Relaxed structures from a DFT study of a Si dangling bond (backed by three N) near the interface of Si3N4 on the polar faces of GaN

They can include metastable forms and reference structures, such as a clean host or a free molecule. Learned potentials proposed many of the starting structures, and made any amorphous part.

A reaction's end (Ga75H22N146Si50, charge +1), relaxed in r2SCAN:
293
Lattice="11.4786 0 0 -0.4415 11.4701 0 -0.2932 -0.2245 23.9293" pbc="T T T"
N 10.126 1.25 0.442
N 0.039 6.645 0.537
N 6.898 2.3 0.572
N 9.22 4.437 0.689
N 1.655 0.432 0.828
N 0.764 3.568 0.843
N 6.173 4.902 0.777
N 3.056 5.767 0.848
N 2.168 8.871 0.822
N 10.517 9.649 0.772
N 4.292 11.097 0.769
N 3.803 2.687 0.876
N 8.287 7.385 0.918
N 5.261 8.09 0.867
N 7.392 10.496 0.975
Ga 8.767 2.567 1.236
Ga 6.485 0.369 1.32
Ga 4.777 6.242 1.315
Ga 10.128 7.851 1.339
Ga 9.228 10.993 1.32
Ga 0.388 1.688 1.366
Ga 10.979 4.903 1.426
Ga 1.797 7.039 1.358
Ga 0.823 10.18 1.38
Ga 3.331 0.877 1.475
Ga 2.559 4.092 1.474
Ga 7.852 5.587 1.463
Ga 6.984 8.666 1.528
Ga 3.917 9.337 1.497
Ga 5.523 3.237 1.646
N 8.759 2.519 3.224
N 6.524 0.279 3.289
N 0.342 1.757 3.336
N 10.965 4.846 3.34
N 4.823 6.324 3.328
N 1.696 7.101 3.34
N 10.103 7.86 3.299
N 9.212 10.956 3.285
N 3.451 0.957 3.413
N 2.564 4.014 3.413
N 7.873 5.574 3.381
N 6.995 8.649 3.431
N 3.909 9.383 3.406
N 0.804 10.131 3.351
N 5.627 3.268 3.497
Ga 1.659 0.452 4
Ga 10.078 1.253 3.983
Ga 7.015 2.009 4.01
Ga 0.794 3.524 4.008
Ga 9.205 4.291 3.976
Ga 6.103 5.082 4.047
Ga 3.034 5.823 3.972
Ga -0.051 6.619 4.016
Ga 8.347 7.367 4.008
Ga 5.227 8.09 4.034
Ga 2.117 8.875 4.019
Ga 10.521 9.657 3.973
Ga 7.436 10.466 3.966
Ga 4.346 11.181 4.031
Ga 3.844 2.731 4.091
N 10.082 1.241 5.94
N 7.005 1.996 5.946
N 9.207 4.283 5.921
N 3.022 5.816 5.937
N 8.336 7.362 5.944
N 10.518 9.661 5.927
N 7.437 10.438 5.92
N 1.678 0.465 5.962
N 3.885 2.749 6.012
N 0.803 3.521 5.955
N 6.11 5.05 5.972
N -0.07 6.595 5.957
N 5.222 8.104 5.968
N 2.125 8.888 5.962
N 4.347 11.176 5.974
Ga 6.553 0.215 6.612
Ga 3.438 0.963 6.634
Ga 0.372 1.742 6.628
Ga 8.764 2.507 6.6
Ga 5.664 3.259 6.605
Ga 2.564 4.043 6.617
Ga 10.973 4.801 6.591
Ga 7.883 5.57 6.566
Ga 4.776 6.317 6.608
Ga 1.71 7.096 6.592
Ga 10.097 7.89 6.6
Ga 6.996 8.642 6.563
Ga 3.893 9.382 6.599
Ga 0.799 10.157 6.625
Ga 9.202 10.924 6.597
N 8.756 2.504 8.541
N 5.664 3.244 8.546
N 10.988 4.797 8.539
N 7.879 5.573 8.497
N 4.784 6.298 8.547
N 1.715 7.095 8.53
N 10.105 7.911 8.545
N 6.993 8.637 8.505
N 3.89 9.365 8.537
N 6.543 0.2 8.561
N 3.442 0.968 8.58
N 0.384 1.733 8.595
N 2.571 4.028 8.566
N 0.812 10.154 8.59
N 9.208 10.916 8.556
Ga 9.203 4.309 9.134
Ga -0.057 6.608 9.139
Ga 8.33 7.364 9.12
Ga 5.232 8.092 9.14
Ga 10.083 1.231 9.199
Ga 6.99 1.985 9.194
Ga 3.892 2.755 9.222
Ga 0.827 3.52 9.248
Ga 6.126 5.026 9.16
Ga 3.009 5.809 9.207
Ga 2.133 8.865 9.221
Ga 7.441 10.402 9.189
Ga 4.314 11.143 9.182
Ga 1.702 0.446 9.289
Ga 10.54 9.686 9.283
N 8.343 7.378 11.033
N 10.062 1.241 11.135
N 9.197 4.34 11.053
N 6.141 4.986 11.107
N 3.003 5.803 11.148
N -0.06 6.635 11.056
N 5.245 8.049 11.074
N 4.276 11.093 11.114
N 6.992 1.96 11.157
N 3.894 2.758 11.173
N 0.825 3.527 11.241
N 2.146 8.833 11.176
N 7.429 10.394 11.153
N 1.717 0.429 11.268
N 10.553 9.743 11.314
Ga 6.476 0.154 11.715
Ga 8.773 2.563 11.7
Ga 10.959 4.868 11.656
Ga 7.87 5.623 11.716
Ga 4.796 6.251 11.706
Ga 10.091 7.898 11.732
Ga 6.998 8.587 11.705
Ga 5.667 3.218 11.777
Ga 1.673 7.052 11.818
Ga 3.932 9.281 11.754
Ga 3.49 0.965 11.866
Ga 0.349 1.711 11.857
Ga 2.602 4.052 11.928
Ga 9.126 10.999 11.871
Ga 0.929 10.103 12.01
H 3.774 1.117 13.448
H 0.208 1.513 13.394
N 6.103 -0.022 13.546
N 8.948 2.939 13.552
N 10.795 5.19 13.587
N 8.083 5.765 13.631
N 5.012 6.089 13.601
N 10 7.811 13.63
N 6.985 8.271 13.593
N 1.403 7.117 13.741
N 4.062 8.669 13.744
N 2.952 4.259 13.804
N 9.028 -0.02 13.931
N 5.581 3.122 13.865
H -0.012 4.525 14.004
N 1.573 9.807 13.958
H 6.553 3.37 14.088
Si 9.151 4.561 14.083
Si 8.404 7.407 14.146
H 4.267 9.607 14.125
Si 5.497 7.596 14.194
Si -0.216 6.825 14.266
Si 4.559 4.635 14.357
H 0.444 2.648 14.455
Si 2.387 8.324 14.481
H 9.327 10.952 14.479
Si 5.596 1.312 14.57
Si 6.961 11.156 14.615
Si 8.835 1.7 14.711
N 0.551 3.385 15.158
N 7.254 1.355 15.278
Si 2.177 3.885 15.271
Si 0.9 10.588 15.252
N 1.525 0.794 15.52
N 10.674 10.63 15.676
N 9.202 4.314 15.75
N 4.657 0.437 15.906
N 10.093 1.819 15.916
N 3.372 2.72 15.857
N 5.697 7.625 15.906
N 8.473 7.836 15.856
N 6.592 10.15 15.922
N -0.386 6.765 16.018
N 4.715 4.813 16.09
Si 10.611 3.443 16.176
N 2.81 8.019 16.172
Si -0.102 0.789 16.283
Si 3.026 1.159 16.292
H 9.041 5.103 16.362
N 1.957 5.23 16.407
Si 7.043 8.564 16.435
Si 9.805 7.558 16.899
Si 4.381 7.902 16.904
N 1.294 10.011 16.893
Si 5.271 10.837 16.908
Si 4.546 3.322 16.985
H 6.421 2.032 17.058
Si 3.454 5.371 17.205
Si 0.503 5.729 17.154
Si -0.359 10.176 17.293
N 4.255 9.553 17.536
N 11.07 4.187 17.621
Si 2.515 9.145 17.594
N 5.705 2.339 17.724
H 6.804 6.008 17.866
N 10.312 8.89 17.937
N -0.136 0.295 18.006
N 2.623 1.334 17.952
N 9.393 6.409 18.097
N 4.074 6.671 18.108
N 7.097 8.74 18.149
N 6.863 0.091 18.164
N 3.513 3.983 18.211
H 2.065 0.597 18.357
H 8.77 2.111 18.614
N 0.609 6.719 18.594
Si 7.928 5.963 18.815
Si 7.383 10.334 18.869
Si 2.678 2.723 18.952
Si 5.933 1.239 19.134
N 9.642 2.179 19.137
Si 10.072 3.86 19.064
N 2.111 8.825 19.327
Si 10.37 0.658 19.416
N 8.361 4.406 19.381
Si 10.569 6.49 19.374
N 8.986 10.646 19.493
Si 10.116 9.274 19.635
Si 6.508 8.105 19.708
Si 4.287 6.237 19.829
Si 1.615 7.244 19.936
N 4.974 -0.069 19.951
N 1.278 3.007 19.961
N 10.928 4.959 20.089
N 3.764 2.329 20.206
N 5.439 4.87 20.22
N 2.572 5.832 20.278
N 7.502 6.846 20.263
N 9.905 7.752 20.32
N 4.904 7.895 20.269
N 6.636 9.739 20.307
N 6.399 2.42 20.373
N 2.145 0.294 20.508
Si 7.122 3.983 20.46
Si 1.124 4.635 20.612
N -0.025 9.867 20.592
Si 1.717 10.036 20.57
Si 3.77 0.735 20.795
Si 4.912 3.345 20.808
Si 4.776 9.706 20.786
N 10.998 0.916 21.14
Si 1.138 1.58 21.05
H -0.384 10.675 21.115
Si 8.7 7.37 21.47
H 0.173 8.22 21.514
N 0.711 7.354 21.56
N 3.132 9.812 21.665
Si 7.258 10.082 21.903
H 7.553 0.906 22.017
N 8.365 0.286 22.098
N 7.459 4.039 22.234
N 0.788 4.822 22.328
H 5.808 6.783 22.251
N 8.222 8.754 22.321
N 9.545 6.008 22.36
N 5.522 10.113 22.396
N 4.035 0.854 22.487
Si 9.811 1.253 22.481
N 1.697 2.289 22.541
N 10.179 3.016 22.53
N 4.677 3.419 22.516
Si -0.15 6.232 22.644
Si 9.05 4.37 22.837
H 5.888 6.31 22.818
Si 4.021 10.755 22.939
Si 3.419 2.317 23.074
Si 0.413 3.344 23.05
Si 6.18 3.57 23.344
H 1.932 8.64 23.729
H 10.15 9.406 23.68
H 7.943 7.291 23.833
H 5.004 7.962 23.78
H 6.983 10.136 23.912

A reaction's end (Ga75H22N146Si50, charge +1), relaxed in r2SCAN:
293
Lattice="11.4786 0 0 -0.4415 11.4701 0 -0.2932 -0.2245 23.9293" pbc="T T T"
N 10.132 1.252 0.442
N 0.046 6.645 0.535
N 6.902 2.305 0.571
N 9.224 4.439 0.688
N 1.662 0.432 0.829
N 0.768 3.569 0.841
N 6.176 4.913 0.771
N 2.18 8.868 0.822
N 10.527 9.65 0.773
N 4.299 11.096 0.768
N 3.806 2.687 0.877
N 3.062 5.761 0.87
N 8.299 7.387 0.919
N 5.291 8.085 0.866
N 7.402 10.499 0.977
Ga 8.77 2.57 1.235
Ga 6.491 0.371 1.318
Ga 4.788 6.244 1.321
Ga 10.138 7.852 1.34
Ga 9.238 10.996 1.321
Ga 0.394 1.688 1.365
Ga 10.983 4.904 1.425
Ga 1.801 7.039 1.363
Ga 0.834 10.179 1.38
Ga 3.338 0.875 1.476
Ga 2.561 4.085 1.481
Ga 7.857 5.591 1.461
Ga 7.002 8.67 1.536
Ga 3.934 9.33 1.489
Ga 5.528 3.24 1.643
N 8.765 2.52 3.223
N 6.531 0.279 3.288
N 0.348 1.757 3.335
N 10.971 4.846 3.34
N 4.83 6.325 3.331
N 1.701 7.101 3.342
N 10.111 7.861 3.299
N 9.22 10.957 3.287
N 3.458 0.956 3.414
N 2.569 4.011 3.419
N 7.879 5.575 3.38
N 7.004 8.651 3.437
N 3.919 9.381 3.4
N 0.812 10.131 3.352
N 5.633 3.27 3.494
Ga 1.665 0.452 4
Ga 10.085 1.254 3.983
Ga 7.02 2.01 4.008
Ga 0.798 3.524 4.011
Ga 9.21 4.292 3.976
Ga 6.11 5.082 4.048
Ga 3.041 5.823 3.972
Ga -0.045 6.619 4.018
Ga 8.355 7.368 4.01
Ga 5.235 8.09 4.035
Ga 2.126 8.876 4.018
Ga 10.529 9.658 3.974
Ga 7.444 10.469 3.968
Ga 4.354 11.18 4.029
Ga 3.85 2.73 4.093
N 10.087 1.242 5.94
N 7.01 1.997 5.945
N 9.212 4.283 5.921
N 3.027 5.816 5.937
N 8.342 7.362 5.946
N 10.524 9.661 5.928
N 7.442 10.439 5.922
N 1.683 0.465 5.962
N 3.891 2.749 6.013
N 0.807 3.521 5.957
N 6.115 5.05 5.973
N -0.065 6.596 5.958
N 5.228 8.104 5.969
N 2.131 8.889 5.961
N 4.353 11.175 5.972
Ga 6.558 0.216 6.612
Ga 3.443 0.963 6.634
Ga 0.377 1.742 6.63
Ga 8.768 2.507 6.6
Ga 5.67 3.26 6.606
Ga 2.569 4.043 6.617
Ga 10.978 4.802 6.593
Ga 7.888 5.571 6.567
Ga 4.781 6.318 6.609
Ga 1.716 7.097 6.592
Ga 10.103 7.891 6.601
Ga 7.002 8.643 6.563
Ga 3.899 9.383 6.599
Ga 0.805 10.158 6.625
Ga 9.208 10.925 6.598
N 8.76 2.505 8.541
N 5.668 3.245 8.547
N 10.991 4.798 8.54
N 7.883 5.574 8.498
N 4.788 6.298 8.548
N 1.719 7.095 8.531
N 10.11 7.912 8.546
N 6.997 8.638 8.505
N 3.894 9.365 8.538
N 6.547 0.201 8.561
N 3.446 0.969 8.58
N 0.388 1.734 8.596
N 2.575 4.028 8.566
N 0.816 10.154 8.59
N 9.212 10.917 8.557
Ga 9.206 4.31 9.134
Ga -0.053 6.609 9.139
Ga 8.334 7.365 9.12
Ga 5.236 8.093 9.14
Ga 10.086 1.231 9.199
Ga 6.993 1.986 9.195
Ga 3.896 2.756 9.222
Ga 0.831 3.521 9.248
Ga 6.13 5.027 9.161
Ga 3.013 5.81 9.208
Ga 2.136 8.865 9.222
Ga 7.445 10.403 9.19
Ga 4.318 11.144 9.183
Ga 1.706 0.447 9.289
Ga 10.544 9.687 9.284
N 8.346 7.379 11.033
N 10.065 1.242 11.136
N 9.199 4.341 11.054
N 6.143 4.987 11.107
N 3.006 5.804 11.149
N -0.058 6.636 11.057
N 5.248 8.049 11.074
N 4.278 11.094 11.114
N 6.994 1.961 11.158
N 3.897 2.759 11.174
N 0.828 3.528 11.241
N 2.148 8.834 11.177
N 7.432 10.394 11.153
N 1.72 0.43 11.269
N 10.556 9.744 11.314
Ga 6.479 0.154 11.716
Ga 8.776 2.564 11.7
Ga 10.961 4.869 11.656
Ga 7.873 5.624 11.716
Ga 4.799 6.252 11.707
Ga 10.093 7.899 11.732
Ga 7 8.588 11.705
Ga 5.67 3.219 11.779
Ga 1.676 7.052 11.818
Ga 3.934 9.282 11.755
Ga 3.493 0.966 11.867
Ga 0.352 1.712 11.857
Ga 2.604 4.053 11.929
Ga 9.129 11 11.872
Ga 0.932 10.104 12.01
H 3.781 1.119 13.449
H 0.21 1.515 13.394
N 6.104 -0.024 13.546
N 8.948 2.94 13.552
N 10.795 5.19 13.587
N 8.084 5.767 13.631
N 5.013 6.091 13.602
N 10 7.812 13.629
N 6.985 8.273 13.593
N 1.403 7.118 13.742
N 4.062 8.67 13.745
N 2.952 4.261 13.805
N 9.028 -0.019 13.931
N 5.582 3.123 13.865
H -0.012 4.526 14.004
N 1.574 9.808 13.958
H 6.554 3.371 14.09
Si 9.15 4.562 14.082
Si 8.404 7.408 14.146
H 4.268 9.607 14.126
Si 5.498 7.597 14.195
Si -0.217 6.826 14.265
Si 4.56 4.636 14.357
H 0.444 2.65 14.455
Si 2.387 8.325 14.481
H 9.327 10.953 14.479
Si 5.594 1.311 14.568
Si 6.962 11.156 14.616
Si 8.834 1.701 14.711
N 0.551 3.386 15.159
N 7.254 1.355 15.277
Si 2.177 3.886 15.272
Si 0.9 10.589 15.251
N 1.525 0.795 15.52
N 9.201 4.314 15.75
N 10.673 10.632 15.675
N 4.658 0.437 15.906
N 10.093 1.82 15.915
N 3.372 2.72 15.857
N 5.697 7.626 15.907
N 8.472 7.838 15.855
N 6.593 10.151 15.924
N -0.389 6.764 16.017
N 4.715 4.813 16.09
Si 10.609 3.444 16.175
N 2.81 8.02 16.172
Si -0.102 0.791 16.282
Si 3.027 1.159 16.292
H 9.038 5.103 16.361
N 1.957 5.23 16.411
Si 7.042 8.565 16.438
Si 9.803 7.559 16.898
Si 4.381 7.902 16.905
N 1.293 10.011 16.892
Si 5.271 10.838 16.909
Si 4.548 3.322 16.983
H 6.424 2.031 17.056
Si 3.455 5.37 17.208
Si 0.5 5.73 17.152
Si -0.361 10.177 17.292
N 4.254 9.554 17.535
N 11.066 4.188 17.621
Si 2.514 9.147 17.591
N 5.709 2.34 17.723
H 6.796 6.009 17.871
N 10.307 8.892 17.935
N -0.138 0.297 18.005
N 2.625 1.333 17.952
N 9.386 6.411 18.096
N 4.076 6.672 18.108
N 6.864 0.091 18.166
N 3.518 3.981 18.211
N 7.096 8.738 18.153
H 2.066 0.596 18.355
H 8.765 2.112 18.617
N 0.596 6.726 18.587
Si 7.922 5.965 18.817
Si 7.382 10.333 18.87
Si 2.678 2.722 18.951
Si 5.935 1.242 19.134
N 9.638 2.181 19.136
Si 10.068 3.861 19.063
N 2.109 8.825 19.323
Si 10.368 0.66 19.415
N 8.356 4.408 19.38
Si 10.561 6.492 19.373
N 8.985 10.647 19.494
Si 10.114 9.275 19.634
Si 6.505 8.103 19.715
Si 4.284 6.242 19.83
Si 1.607 7.243 19.925
N 4.975 -0.064 19.951
N 1.275 3.006 19.956
N 10.924 4.96 20.086
N 3.761 2.331 20.209
N 5.433 4.88 20.234
N 2.557 5.823 20.247
N 7.496 6.842 20.27
N 9.899 7.755 20.319
N 4.899 7.9 20.266
N 6.636 9.739 20.309
N 6.394 2.429 20.374
N 2.144 0.294 20.506
Si 7.118 3.991 20.463
Si 1.122 4.636 20.602
N -0.026 9.867 20.591
Si 1.716 10.036 20.568
Si 3.769 0.735 20.795
Si 4.907 3.349 20.81
Si 4.777 9.71 20.783
Si 1.137 1.581 21.048
N 10.998 0.917 21.139
H -0.384 10.676 21.113
Si 8.696 7.369 21.472
H 0.173 8.221 21.508
N 0.709 7.353 21.551
N 3.132 9.818 21.66
Si 7.255 10.08 21.905
H 7.551 0.902 22.045
N 8.366 0.284 22.102
N 7.457 4.053 22.234
N 0.793 4.824 22.323
N 8.212 8.747 22.328
N 9.549 6.01 22.36
H 3.732 7.198 22.421
N 5.521 10.115 22.395
N 4.035 0.856 22.487
Si 9.813 1.254 22.481
N 1.697 2.289 22.54
N 10.18 3.019 22.529
N 4.673 3.424 22.517
Si -0.147 6.233 22.639
Si 9.051 4.373 22.837
H 3.441 6.605 22.769
Si 4.022 10.757 22.938
Si 0.416 3.347 23.048
Si 3.419 2.318 23.075
Si 6.178 3.586 23.341
H 1.941 8.634 23.729
H 10.162 9.408 23.68
H 7.953 7.301 23.835
H 5.035 7.951 23.779
H 7.001 10.133 23.914

A reaction's end (Ga75H22N146Si50, charge +1), relaxed in r2SCAN:
293
Lattice="11.4786 0 0 -0.4415 11.4701 0 -0.2932 -0.2245 23.9293" pbc="T T T"
H 7.254 10.288 0.018
N 10.171 1.235 0.444
N 0.014 6.629 0.532
N 6.23 4.811 0.634
N 9.175 4.399 0.665
H 5.291 5.203 0.74
N 1.683 0.443 0.831
N 7.029 1.909 0.769
N 3.846 2.737 0.813
N 0.782 3.582 0.832
N 2.159 8.873 0.834
N 10.532 9.637 0.774
N 4.303 11.134 0.769
N 3.058 5.814 0.853
N 8.277 7.359 0.906
N 5.243 8.164 0.919
N 7.431 10.392 1.006
Ga 8.753 2.487 1.246
Ga 10.114 7.847 1.336
Ga 9.236 10.981 1.315
Ga 3.361 0.928 1.444
Ga 0.405 1.691 1.358
Ga 5.711 3.056 1.394
Ga 10.944 4.869 1.409
Ga 7.861 5.569 1.445
Ga 1.714 7.056 1.364
Ga 0.823 10.2 1.385
Ga 6.545 0.245 1.452
Ga 2.593 4.098 1.471
Ga 3.876 9.443 1.51
Ga 7.007 8.628 1.575
Ga 4.463 6.624 1.662
N 0.353 1.753 3.331
N 8.791 2.512 3.26
N 5.649 3.268 3.34
N 10.957 4.841 3.329
N 1.681 7.098 3.348
N 10.091 7.855 3.298
N 9.216 10.948 3.293
N 6.528 0.202 3.401
N 3.467 0.966 3.394
N 2.568 4.023 3.405
N 7.855 5.56 3.356
N 3.897 9.385 3.421
N 0.806 10.134 3.356
N 4.782 6.362 3.479
N 6.993 8.625 3.471
Ga 1.675 0.462 3.991
Ga 10.089 1.246 3.992
Ga 7.013 2.002 3.964
Ga 3.896 2.746 4.03
Ga 0.792 3.516 3.999
Ga 9.201 4.273 3.977
Ga 6.098 5.029 4.015
Ga -0.074 6.611 4.017
Ga 8.343 7.343 4.022
Ga 2.105 8.877 4.035
Ga 10.522 9.656 3.977
Ga 7.459 10.444 4.018
Ga 2.971 5.806 4.055
Ga 5.234 8.149 4.123
Ga 4.336 11.186 4.069
N 7 1.997 5.926
N 0.803 3.52 5.948
N 9.206 4.285 5.922
N 6.104 5.043 5.948
N 10.522 9.654 5.932
N 1.682 0.466 5.957
N 10.088 1.233 5.95
N 3.896 2.755 5.973
N 3.006 5.814 5.982
N -0.075 6.591 5.957
N 8.335 7.351 5.955
N 5.221 8.117 6.026
N 2.122 8.884 5.974
N 7.45 10.424 5.961
N 4.336 11.173 6.002
Ga 6.555 0.219 6.608
Ga 3.438 0.977 6.629
Ga 0.373 1.74 6.627
Ga 8.758 2.501 6.587
Ga 5.667 3.252 6.597
Ga 2.566 4.023 6.62
Ga 10.971 4.796 6.593
Ga 7.876 5.56 6.567
Ga 4.779 6.309 6.615
Ga 1.695 7.101 6.615
Ga 10.096 7.886 6.607
Ga 7.008 8.638 6.598
Ga 3.88 9.39 6.634
Ga 0.799 10.162 6.628
Ga 9.213 10.922 6.615
N 8.755 2.503 8.533
N 5.663 3.244 8.541
N 10.988 4.796 8.539
N 7.875 5.571 8.497
N 1.711 7.097 8.544
N 10.105 7.91 8.55
N 6.996 8.634 8.529
N 6.544 0.2 8.561
N 3.441 0.974 8.577
N 0.386 1.734 8.595
N 2.572 4.022 8.565
N 4.786 6.294 8.55
N 3.886 9.365 8.561
N 0.812 10.156 8.593
N 9.213 10.915 8.568
Ga 9.201 4.306 9.131
Ga -0.061 6.605 9.145
Ga 8.333 7.357 9.128
Ga 5.231 8.09 9.149
Ga 10.083 1.233 9.198
Ga 6.991 1.985 9.191
Ga 3.895 2.756 9.225
Ga 0.827 3.518 9.249
Ga 6.126 5.022 9.164
Ga 3.009 5.806 9.205
Ga 2.128 8.867 9.235
Ga 7.443 10.405 9.195
Ga 4.314 11.15 9.185
Ga 1.703 0.449 9.29
Ga 10.542 9.686 9.291
N 8.346 7.377 11.038
N 10.062 1.245 11.133
N 9.197 4.342 11.05
N 6.142 4.986 11.108
N 3.005 5.803 11.144
N -0.06 6.636 11.059
N 5.246 8.05 11.079
N 4.276 11.097 11.115
N 6.993 1.962 11.153
N 3.897 2.759 11.173
N 0.826 3.528 11.24
N 2.146 8.835 11.184
N 7.431 10.396 11.156
N 1.718 0.431 11.27
N 10.554 9.745 11.317
Ga 6.478 0.156 11.713
Ga 8.773 2.566 11.698
Ga 10.959 4.869 11.655
Ga 7.871 5.624 11.719
Ga 4.797 6.253 11.706
Ga 10.093 7.899 11.734
Ga 7 8.589 11.705
Ga 5.67 3.218 11.778
Ga 1.676 7.051 11.817
Ga 3.933 9.286 11.758
Ga 3.491 0.967 11.867
Ga 0.348 1.713 11.856
Ga 2.603 4.053 11.924
Ga 9.127 11.003 11.873
Ga 0.929 10.104 12.014
H 3.777 1.121 13.448
H 0.197 1.514 13.39
N 6.106 -0.023 13.541
N 8.946 2.945 13.55
N 10.795 5.194 13.584
N 8.084 5.771 13.633
N 5.016 6.095 13.598
N 10.003 7.816 13.629
N 6.989 8.277 13.592
N 1.408 7.115 13.738
N 4.064 8.674 13.745
N 2.959 4.265 13.794
N 9.031 -0.017 13.927
N 5.586 3.125 13.859
H -0.012 4.529 14
N 1.572 9.802 13.955
H 6.558 3.37 14.083
Si 9.152 4.566 14.082
Si 8.407 7.413 14.146
H 4.267 9.61 14.129
Si 5.501 7.602 14.192
Si 4.565 4.638 14.349
Si -0.212 6.829 14.261
H 0.453 2.647 14.441
Si 2.389 8.323 14.479
H 9.329 10.955 14.475
Si 5.595 1.31 14.563
Si 6.964 11.157 14.61
Si 8.835 1.703 14.707
N 0.557 3.387 15.141
Si 0.895 10.583 15.245
N 7.255 1.356 15.271
Si 2.181 3.89 15.258
N 1.518 0.791 15.491
N 9.211 4.319 15.748
N 10.671 10.627 15.674
N 3.37 2.719 15.839
N 4.654 0.433 15.892
N 10.098 1.824 15.906
N 5.7 7.629 15.903
N 8.478 7.847 15.854
N 6.593 10.152 15.916
N -0.375 6.779 16.011
N 4.72 4.812 16.081
Si 10.622 3.447 16.162
N 2.808 8.024 16.169
Si -0.102 0.789 16.272
Si 3.02 1.156 16.264
H 9.058 5.11 16.36
N 1.965 5.237 16.392
Si 7.045 8.569 16.436
Si 9.816 7.575 16.89
Si 4.382 7.909 16.896
N 1.295 10.017 16.89
Si 5.274 10.839 16.902
H 6.426 2.033 17.039
Si 4.545 3.318 16.966
Si 0.513 5.739 17.144
Si 3.46 5.373 17.193
Si -0.357 10.183 17.293
N 4.256 9.557 17.527
N 11.09 4.193 17.603
Si 2.518 9.154 17.594
N 5.7 2.329 17.698
H 6.816 6.037 17.823
N 2.584 1.331 17.91
N 10.315 8.9 17.939
N -0.14 0.299 17.998
N 9.41 6.423 18.08
N 4.076 6.676 18.097
N 6.864 0.09 18.158
N 3.512 3.982 18.194
N 7.095 8.745 18.15
H 2.027 0.595 18.318
H 8.786 2.114 18.59
N 0.618 6.727 18.587
Si 7.937 5.976 18.773
Si 2.669 2.71 18.914
Si 7.381 10.337 18.874
Si 10.08 3.866 19.032
Si 5.92 1.235 19.121
N 9.653 2.186 19.12
N 8.368 4.399 19.28
N 2.118 8.835 19.334
Si 10.37 0.664 19.412
Si 10.576 6.495 19.363
N 8.986 10.652 19.507
Si 10.12 9.278 19.64
Si 6.514 8.102 19.713
Si 4.285 6.262 19.815
N 4.983 -0.098 19.94
Si 1.618 7.253 19.934
N 1.305 3.012 19.957
N 3.814 2.267 20.091
N 10.932 4.958 20.072
N 5.455 4.881 20.174
N 7.511 6.835 20.238
N 6.404 2.436 20.331
N 2.578 5.844 20.271
N 9.911 7.752 20.316
N 4.907 7.9 20.275
N 6.649 9.733 20.315
Si 7.146 3.979 20.371
N 2.147 0.301 20.505
Si 1.134 4.639 20.6
N -0.021 9.87 20.601
Si 1.723 10.046 20.579
Si 4.902 3.334 20.701
Si 3.782 0.716 20.776
Si 4.79 9.714 20.798
Si 1.138 1.584 21.043
N 10.998 0.922 21.132
H -0.38 10.684 21.116
Si 8.701 7.352 21.458
H 0.176 8.224 21.515
N 0.716 7.359 21.56
N 3.146 9.862 21.679
Si 7.272 10.073 21.911
N 7.421 4.241 22.103
N 8.381 0.262 22.157
N 0.79 4.825 22.318
N 8.206 8.717 22.324
N 4.525 3.621 22.361
N 9.556 6.009 22.355
N 5.54 10.13 22.407
H 7.588 0.789 22.545
N 4.091 0.933 22.454
Si 9.82 1.241 22.49
N 1.689 2.293 22.528
N 10.15 3.019 22.522
H 5.569 6.101 22.585
Si -0.157 6.23 22.628
Si 9.001 4.374 22.81
Si 5.854 4.666 22.779
Si 4.062 10.826 22.942
Si 3.437 2.399 23.014
Si 0.4 3.347 23.035
H 1.93 8.651 23.741
H 10.167 9.401 23.681
H 7.933 7.318 23.826
H 4.946 7.908 23.828
